Relaxed structures: amorphous Sb40Se55S5

A learned potential made each cell by melting and quenching, and DFT then relaxed it at 0 K.

A cell of the glass, with its volume free (5 S, 40 Sb and 55 Se atoms), relaxed in r2SCAN+rVV10:
100
Lattice="14.5455 0 0 0 14.5455 0 0 0 14.5455" pbc="T T T"
Sb 12.664 7.813 0.317
Sb 1.349 14.297 0.473
Se 10.07 7.646 0.564
Se 3.993 10.765 0.672
Se 1.789 5.261 0.94
Se 0.18 11.598 0.898
Sb 3.931 3.847 1.581
Se 10.836 12.28 1.667
Se 1.636 8.334 1.769
Sb 9.805 5.463 2.033
Se 7.026 2.549 2.109
Se 12.366 5.056 2.143
Sb 4.783 7.698 2.332
Se 4.868 13.889 2.332
Sb 7.411 14.503 2.257
Sb 12.381 10.353 2.392
Sb 12.743 14.21 2.359
Sb 8.617 9.77 2.475
Se 0.086 1.915 2.558
Sb 2.015 10.848 2.564
Se 10.757 1.413 2.722
Se 7.373 7.588 3.248
Se 4.409 5.49 3.574
S 7.249 11.151 4.028
Se 10.582 9.231 4.102
Se 13.784 11.453 4.274
Se 4.016 9.083 4.424
Sb 12.797 3.876 4.45
Se 3.577 2.357 4.647
Se 0.77 4.704 4.613
Se 1.925 13.578 4.73
Se 7.541 0.496 4.831
Sb 1.112 1.645 4.912
Sb 4.381 14.352 4.87
Sb 10.083 1.147 5.211
Se 9.614 3.706 5.344
Sb 6.336 9.416 5.538
Se 0.315 8.258 5.741
Se 12.214 5.94 6.039
Sb 12.385 10.448 6.309
Se 6.398 4.183 6.455
Sb 8.079 12.345 6.614
Se 5.492 11.67 6.791
Sb 0.334 5.91 6.93
Se 11.449 12.733 7.135
Se 3.305 6.398 7.277
Sb 1.881 9.659 7.252
S 0.027 11.431 7.447
Sb 7.492 2.062 7.575
Sb 4.046 3.722 7.55
S 8.778 10.175 7.582
Se 12.187 2.186 7.821
Sb 10.735 4.423 7.754
S 5.184 1.16 7.935
Sb 0.387 0.17 8.014
Se 1.277 2.573 8.528
Se 9.353 7.055 8.555
Se 2.449 13.336 9
Se 8.133 13.737 9.013
Sb 7.02 5.641 9.219
Se 12.04 9.391 9.199
Sb 10.194 11.378 9.229
Sb 5.47 13.553 9.303
Se 12.873 5.664 9.558
Se 5.224 8.302 9.578
Se 8.225 3.327 9.733
Se 1.209 8.907 9.667
Sb 14.039 10.888 9.884
Sb 3.31 6.535 9.959
Sb 13.462 2.85 10.05
Se 4.663 4.268 10.167
Se 13.928 0.058 10.43
Sb 2.168 0.477 11.085
Sb 9.784 7.322 11.08
Se 8.745 9.763 11.235
Se 10.979 2.086 11.442
Se 4.505 11.184 11.36
Se 5.129 0.469 11.489
Sb 14.226 6.488 11.575
Se 1.306 4.455 11.671
Se 7.497 6.194 11.789
Sb 5.735 8.889 12.08
Se 11.109 12.773 12.103
Sb 9.005 14.364 12.207
Se 1.863 13.002 12.748
Se 12.438 9.522 12.91
Se 3.696 7.446 13.028
Sb 4.868 12.953 13.236
Se 12.673 5.572 13.398
Sb 10.072 10.779 13.389
Se 7.579 12.605 13.685
Se 2.597 1.881 13.838
Sb 11.317 2.423 13.928
Sb 2.174 9.403 13.922
Sb 7.166 2.962 14.125
Sb 0.577 3.52 14.051
Se 9.376 4.434 14.128
Se 5.518 4.963 14.33
Se 13.334 0.071 14.357
S 9.634 0.676 14.432

A cell of the glass, with its volume free (5 S, 40 Sb and 55 Se atoms), relaxed in r2SCAN+rVV10:
100
Lattice="14.56 0 0 0 14.56 0 0 0 14.56" pbc="T T T"
Sb 4.366 5.002 0.34
Sb 1.298 11.084 0.324
Se 4.299 2.338 0.657
Sb 6.853 2.172 1.059
Se 14.064 1.709 1.479
Se 13.29 5.708 1.459
Se 8.005 9.623 1.58
Se 2.06 13.287 1.736
Se 3.032 9.726 1.806
Sb 1.184 7.473 1.894
Sb 12.151 0.001 2.048
Se 10.248 1.826 1.978
Sb 10.363 8.447 2.047
Se 7.112 13.273 2.082
Se 9.644 5.917 2.237
Se 13.768 9.018 2.574
Se 10.681 11.761 2.807
Se 4.44 5.628 2.923
Sb 13.532 3.66 3.195
Sb 6.557 7.085 3.19
Se 1.488 4.09 3.43
S 6.966 2.736 3.487
Sb 8.173 11.368 3.57
Sb 2.863 11.753 3.579
Sb 8.831 1.215 4.076
Sb 3.917 1.267 4.236
Se 12.554 0.059 4.619
Se 10.234 8.75 4.622
Se 5.439 8.92 4.702
Se 1.546 0.335 4.788
Sb 10.007 6.067 4.818
S 0.709 11.287 4.772
Se 1.917 7.834 5.024
Sb 14.022 8.663 5.185
Sb 11.77 12.205 5.166
Se 7.422 5.887 5.399
Se 13.301 6.057 5.365
Se 10.129 3.002 5.5
Sb 1.203 5.316 5.782
Se 3.865 3.184 6.003
Se 5.237 14.273 5.959
Se 9.492 12.923 6.196
Se 13.928 2.823 6.562
Sb 6.462 8.231 7.025
Sb 1.721 12.106 6.958
Sb 5.91 1.93 7.072
Sb 1.352 1.191 7.227
Sb 8.648 3.83 7.589
Se 4.795 10.329 7.661
Se 14.373 13.698 7.812
Sb 11.118 0.805 7.9
Se 4.955 6.36 7.985
Se 11.189 9.761 7.974
Se 10.695 5.275 8.157
Sb 2.632 8.37 8.223
Se 0.735 10.308 8.494
Sb 9.471 11.619 8.552
Se 0.446 6.653 8.736
Se 8.74 1.459 8.756
Sb 13.194 4.009 8.826
S 5.001 1.928 9.414
Se 6.746 13.046 9.441
Se 11.197 13.307 9.512
S 3.214 13.103 9.584
S 12.248 1.945 9.839
Se 1.24 3.29 9.971
Sb 5.34 10.902 10.174
Se 7.692 4.949 10.413
Sb 10.759 8.66 10.35
Se 7.291 9.054 10.369
Se 3.139 8.467 10.802
Sb 5.011 14.444 10.773
Sb 5.244 6.886 10.866
Sb 1.185 5.789 11.06
Se 13.229 9.151 11.146
Sb 1.37 12.777 11.19
Sb 10.151 4.838 11.46
Se 9.891 10.867 11.554
Se 4.156 4.495 11.739
Sb 9.828 0.849 11.916
Sb 0.29 1.996 12.049
Se 13.24 5.707 11.95
Sb 6.429 3.39 12.063
Sb 12.261 11.927 12.14
Se 2.06 0.267 12.672
Se 2.868 11.43 12.826
Se 7.545 0.084 13.034
Se 9.941 6.861 13.017
Sb 7.455 9.041 13.11
Se 9.74 3.055 13.36
Se 6.188 11.33 13.392
Se 11.401 14.103 13.514
Se 5.269 7.728 13.574
Sb 12.856 8.285 13.592
Se 1.258 3.713 13.75
Se 0.986 8.215 13.917
Sb 13.241 3.993 14.058
Sb 8.277 12.524 14.381
Se 6.965 4.689 14.489
Se 12.41 10.802 14.451

A cell of the glass, with its volume free (5 S, 40 Sb and 55 Se atoms), relaxed in r2SCAN+rVV10:
100
Lattice="14.3734 0 0 0 14.3734 0 0 0 14.3734" pbc="T T T"
Se 2.423 6.97 0.102
Se 4.898 10.325 0.365
Sb 9.013 11.781 0.406
Sb 7.677 1.319 0.47
Sb 7.132 8.498 0.627
Se 1.245 2.19 0.734
Sb 4.754 5.544 0.786
S 9.644 7.16 0.845
Se 11.911 10.39 0.904
Se 5.124 1.8 1.092
Sb 11.816 5.404 1.675
Sb 13.864 8.827 1.685
Se 2.723 12.831 1.78
Se 11.182 0.716 1.962
Se 7.192 4.825 2.073
Sb 3.309 8.961 2.181
Sb 5.5 12.018 2.306
S 5.061 7.296 2.54
Sb 2.646 0.967 2.617
Se 7.994 10.782 2.561
Sb 12.744 12.588 2.58
Se 14.167 4.423 2.71
Sb 6.019 2.898 3.338
Se 10.255 4.209 3.541
Se 12.303 7.762 3.537
Se 3.709 3.98 3.756
Sb 9.107 13.742 3.776
Se 0.357 0.16 3.877
Se 14.184 10.718 3.879
Sb 11.845 2.255 3.977
Se 4.484 10.368 4.143
Se 1.814 7.262 4.355
Se 10.952 12.024 4.426
Sb 1.947 12.385 4.397
Sb 13.855 6.01 4.766
Sb 9.065 8.018 4.862
Se 9.807 1.274 5.447
Se 3.999 14.251 5.386
Se 6.865 6.84 5.733
Se 7.33 13.044 5.664
Sb 4.049 5.216 6.226
Sb 1.635 9.165 6.178
Sb 8.294 4.752 6.436
Se 10.461 6.52 6.503
Sb 2.052 1.066 6.611
Se 5.716 3.097 6.661
Se 9.012 9.874 6.677
Sb 12.786 14.16 6.677
Se 1.669 4.48 6.951
Se 0.773 13.101 7.185
Se 13.459 2.13 7.539
Se 14.09 8.031 7.484
Sb 5.573 9.629 7.48
Sb 9.089 13.28 7.525
Se 3.421 8.156 7.773
Sb 12.577 10.238 7.884
Sb 11.168 3.274 8.256
Sb 5.263 13.979 8.408
Sb 9.13 8.111 8.612
Se 3.998 11.633 8.578
Se 8.445 1.155 8.692
Se 12.581 5.334 8.93
Se 3.157 1.062 8.987
Se 8.124 4.913 9.035
Se 11.787 13.195 8.967
Sb 6.02 3.353 9.255
Se 4.482 5.454 9.29
S 7.867 12.104 9.319
Sb 2.17 4.221 9.617
Sb 0.469 10.877 9.601
Se 6.515 8.752 9.668
Se 11.158 9.291 9.824
Se 13.748 13.205 10.39
Se 10.923 2.593 10.731
Se 1.096 6.326 10.761
Sb 8.1 14.094 10.888
Se 5.519 14.353 11.008
Sb 4.81 11.111 11.113
Sb 12.199 4.722 11.468
Se 3.576 8.866 11.485
Se 9.936 6.261 11.624
Se 0.003 2.084 11.666
Se 14.068 9.602 11.729
Se 2.645 12.346 12.008
Se 3.439 3.767 12.391
Se 7.693 2.493 12.589
Sb 12.357 12.209 12.597
Sb 2.243 1.448 12.807
S 11.034 14.278 12.845
Se 8.203 9.971 13.046
Sb 1.231 5.123 13.078
Sb 1.919 10.06 13.067
Se 6.223 6.729 13.251
Sb 10.896 8.201 13.33
Sb 8.801 4.901 13.78
Sb 12.903 1.216 13.928
Se 13.197 7.071 13.993
Se 6.955 13.281 14.041
Se 14.251 13.256 14.047
S 11.044 3.728 14.201

A cell of the glass, with its volume free (5 S, 40 Sb and 55 Se atoms), relaxed in r2SCAN+rVV10:
100
Lattice="14.5228 0 0 0 14.5228 0 0 0 14.5228" pbc="T T T"
Sb 11.923 6.467 0.36
Sb 0.095 3.229 0.458
Se 9.245 13.23 0.519
Se 6.419 10.411 0.745
S 13.145 11.637 0.836
Se 0.798 8.58 0.942
Sb 7.761 1.387 1.149
Se 6.561 3.718 1.284
Se 1.737 5.108 1.305
Se 2.373 12.015 1.306
Sb 7.732 8.216 1.421
Sb 11.295 0.042 1.49
S 0.938 1.215 1.602
Sb 4.193 2.597 1.628
Se 4.816 0.082 1.659
Se 10.096 2.267 1.96
Sb 10.765 10.619 1.984
Sb 0.406 10.683 2.407
Se 13.085 3.897 2.634
Se 5.758 6.989 2.624
Se 9.729 5.968 2.802
Sb 14.437 6.09 2.934
Se 12.359 9.108 3.288
Se 8.553 9.615 3.518
Se 10.741 12.821 3.628
Sb 0.585 2.006 3.951
Se 5.714 11.813 3.96
Sb 3.419 5.383 4.086
S 7.584 0.701 4.247
Sb 5.261 14.335 4.233
Se 3.991 2.85 4.274
Sb 7.863 4.845 4.251
Sb 13.345 13.129 4.271
Se 12.704 1.085 4.476
Sb 10.248 7.786 4.734
Se 3.258 9.153 4.791
Se 1.694 14.164 4.787
Sb 5.747 8.12 5.051
Se 1.071 5.34 5.217
Se 9.671 3.225 5.428
Sb 4.097 11.351 5.954
Se 14.417 8.812 6.059
Se 4.831 5.926 6.207
Se 12.114 5.865 6.229
Se 8.193 6.615 6.206
Sb 7.654 1.372 6.613
Se 12.788 12.346 6.622
Sb 2.868 0.756 6.885
Sb 7.773 11.822 7.101
Se 9.771 14.462 7.082
Sb 1.929 7.517 7.222
Se 10.399 9.529 7.277
Se 1.273 2.733 7.376
Sb 0.471 11.162 7.374
Se 6.035 13.745 7.356
Sb 10.095 4.802 7.512
Se 5.754 10.102 7.533
Sb 12.668 7.815 8.024
Sb 14.097 0.921 8.351
Se 11.876 2.869 8.613
Se 1.814 13.771 8.753
Se 0.32 6.274 8.926
Se 2.655 9.438 9.053
Sb 10.28 0.98 9.439
Se 13.594 10.637 9.465
Se 7.664 7.991 9.616
Se 8.348 11.874 9.635
S 11.965 13.7 9.609
Sb 9.726 9.637 9.769
Se 4.088 4.686 9.916
Se 5.956 1.316 9.99
Se 11.111 6.576 10.086
Se 7.854 4.275 10.257
Sb 0.768 8.892 10.762
Sb 2.523 1.486 10.882
Se 14.427 1.691 10.876
Sb 4.865 7.678 10.927
Sb 5.182 13.444 10.874
Sb 1.909 5.017 11.316
Sb 5.811 3.402 11.621
Sb 12.347 4.823 11.552
Sb 8.483 6.46 11.598
Se 4.775 10.242 11.682
Sb 13.047 13.59 11.852
Se 11.409 11.527 12.248
Se 1.235 10.997 12.362
Se 2.704 7.249 12.474
Se 3.258 14.147 12.503
Sb 9.272 14.157 12.598
Sb 7.083 10.543 12.774
S 6.57 13.002 12.923
Se 11.606 0.939 12.971
Se 13.837 6.416 13.029
Se 6.206 6.729 12.968
Se 8.133 1.911 13.128
Se 2.612 3.119 13.075
Sb 13.042 9.936 13.498
Se 10.658 4.599 13.587
Se 10.674 8.596 14.062
Sb 2.767 9.974 14.261

A cell of the glass, with its volume free (5 S, 40 Sb and 55 Se atoms), relaxed in r2SCAN+rVV10:
100
Lattice="14.4757 0 0 0 14.4757 0 0 0 14.4757" pbc="T T T"
Sb 5.485 3.484 0
Se 12.622 12.175 0.132
Se 8.794 12.352 0.434
Sb 10.691 6.69 0.535
Se 11.681 3.38 0.869
Se 10.511 9.276 0.867
Sb 14.43 5.581 0.965
Sb 4.685 7.244 1
Sb 14.36 10.302 1.04
Sb 9.229 2.421 1.198
Se 1.943 11.864 1.298
Se 5.865 1.369 1.566
Se 7.275 7.574 1.596
Se 1.533 7.559 1.731
Se 4.438 4.828 1.989
Sb 3.354 0.813 2.404
Sb 13.254 1.719 2.412
Se 1.005 3.181 2.629
Sb 8.541 12.984 2.911
Se 10.418 0.414 3.117
S 4.328 13.111 3.163
Se 10.636 11.551 3.381
Se 9.071 4.045 3.459
Se 13.932 10.385 3.573
Sb 1.817 11.703 3.88
Se 0.67 14.131 3.977
Sb 6.458 3.363 4.099
Sb 7.148 7.781 4.165
Se 3.761 8.987 4.218
Se 13.275 5.843 4.253
Se 9.78 7.823 4.293
Sb 1.389 7.694 4.38
Se 7.042 10.4 4.563
Se 3.777 1.845 4.804
Se 12.667 2.187 4.888
S 2.603 5.647 4.987
Sb 9.874 2.07 5.11
Sb 0.65 4.167 5.148
Se 7.289 1.162 5.255
Sb 9.542 10.196 5.356
Sb 4.908 14.002 5.445
Sb 12.293 13.185 5.666
Se 6.411 4.829 6.263
Sb 1.079 0.695 6.369
Se 9.843 13.618 6.528
Sb 12.472 6.83 6.582
Sb 3.903 9.958 6.679
Se 12.653 10.641 6.702
Se 2.838 13.365 7.005
Se 10.626 5.118 7.295
Se 1.657 9.022 7.634
Se 5.402 8.142 7.791
Se 13.502 14.216 7.761
Se 14.325 5.56 7.924
Sb 6.427 2.946 8.044
Se 9.176 8.721 8.033
Sb 0.39 11.361 8.067
Se 6.893 13.562 8.157
Se 3.819 2.625 8.548
Sb 12.796 3.576 8.785
Sb 6.88 9.884 9.039
Sb 9.308 13.9 9.125
Se 9.541 1.988 9.158
Sb 11.083 10.268 9.174
Sb 10.089 6.403 9.632
Se 6.547 4.952 9.772
Se 12.187 7.995 9.76
Se 2.917 6.146 9.955
Se 4.258 11.165 10.059
Se 0.57 3.05 10.339
Sb 5.449 13.636 10.338
Se 1.733 13.893 10.281
Se 13.868 10.83 10.419
Sb 4.275 4.016 10.702
Se 11.769 4.639 10.908
Se 7.089 8.184 10.953
Se 12.487 0.21 11.199
Se 6.338 1.723 11.547
Sb 0.802 6.162 11.524
Sb 8.642 2.889 11.577
S 7.327 12.629 11.577
Sb 4.176 8.217 11.79
Se 9.959 10.834 11.818
Sb 2.685 1.024 12.027
Sb 14.337 13.078 12.007
Sb 13.519 2.382 12.359
Sb 3.09 11.483 12.443
Se 9.399 6.871 12.748
Se 1.681 8.352 12.735
Se 9.663 0.914 13.033
Sb 8.255 9.192 13.139
S 5.203 6.411 13.219
Sb 11.973 9.999 13.285
Se 4.132 13.724 13.375
Se 1.486 4.596 13.546
Sb 7.352 14.172 13.538
Se 12.937 6.888 13.703
Se 4.846 10.068 13.692
Se 0.749 0.851 13.785
S 7.857 4.178 14.343

A cell of the glass, with its volume free (5 S, 40 Sb and 55 Se atoms), relaxed in r2SCAN+rVV10:
100
Lattice="14.4991 0 0 0 14.4991 0 0 0 14.4991" pbc="T T T"
Se 1.77 14.02 0.043
Se 3.295 5.423 0.061
Se 8.764 11.003 0.136
Se 2.209 10.338 0.323
Se 12.298 0.966 0.39
Sb 3.2 2.721 0.369
S 13.089 11.772 0.438
Se 8.366 14.413 0.495
Se 0.075 7.343 1.142
Sb 8.37 8.637 1.167
S 5.352 1.864 1.35
Se 9.697 3.595 1.47
Sb 4.99 6.917 1.477
Se 5.494 12.663 1.614
Sb 14.455 1.815 1.664
Se 7.025 5.381 1.709
Sb 12.531 8.984 1.665
Sb 0.742 12.161 1.743
Sb 11.638 13.289 1.798
Sb 4.414 10.507 2.606
Se 13.543 3.995 2.899
Sb 3.815 14.36 3.022
Se 10.289 10.833 3.191
Se 11.416 7.14 3.251
Sb 10.954 2.296 3.382
Se 13.44 13.962 3.478
S 3.877 4.178 3.572
Se 14.11 9.9 3.581
Sb 0.185 7.333 3.768
Sb 7.888 11.994 3.779
Se 9.142 0.416 3.886
Sb 6.33 4.046 3.855
Se 2.911 12.058 4.138
Se 2.761 7.817 4.175
Se 6.512 9.829 4.153
Sb 10.032 8.742 4.777
Se 5.628 0.397 4.862
Se 1.831 0.817 5.045
Se 9.824 4.032 5.012
Sb 0.15 3.58 5.285
Sb 3.562 5.7 5.542
Se 6.111 6.152 5.452
Sb 10.542 13.697 5.751
Se 12.942 1.829 6.179
Se 12.003 9.55 6.238
Se 8.545 12.121 6.315
Se 13.212 5.464 6.434
Sb 3.411 10.11 6.525
Sb 3.745 0.344 6.681
Sb 0.071 12.832 6.798
Sb 11.356 3.754 7.109
Se 9.936 6.592 7.222
Sb 7.815 1.842 7.285
S 10.036 0.819 7.628
Se 1.011 10.512 7.554
Se 4.08 2.769 7.873
Se 4.889 11.766 7.911
Se 7.564 9.2 8.064
Sb 1.484 2.985 8.215
Se 3.842 8.125 8.226
S 12.498 12.643 8.178
Sb 10.83 8.791 8.404
Sb 7.642 6.603 8.545
Se 1.098 14.37 8.723
Se 6.639 0.188 8.931
Se 1.571 5.627 8.947
Se 8.274 3.541 9.247
Se 13.213 8.007 9.214
Sb 13.072 0.234 9.506
Sb 5.443 9.815 9.51
Sb 8.7 13.178 9.536
Sb 13.736 5.01 9.964
Se 0.449 2.68 10.577
Sb 6.011 2.918 10.599
Se 9.024 7.204 10.715
Sb 1.592 9.271 10.768
Se 10.094 0.349 11.044
Se 5.558 5.48 10.963
Se 2.771 11.546 11.045
Se 10.689 10.964 11.137
Se 6.997 12.321 11.359
Sb 12.502 8.303 11.713
Se 13.671 13.481 11.687
Sb 3.099 5.481 11.795
Se 3.43 8.051 12.189
Sb 8.369 10.24 12.188
Se 11.082 4.231 12.256
Se 14.254 6.255 12.289
Se 3.67 2.101 12.464
Se 14.286 9.879 12.579
Sb 11.318 13.107 12.615
Sb 8.943 5.703 12.81
Se 7.247 2.857 13.02
Sb 3.429 12.213 13.537
Sb 6.132 0.595 13.844
Sb 9.711 1.888 13.937
Se 0.132 3.206 13.871
Se 10.229 7.592 14.059
Se 6.309 8.195 14.092
Sb 12.789 4.999 14.202
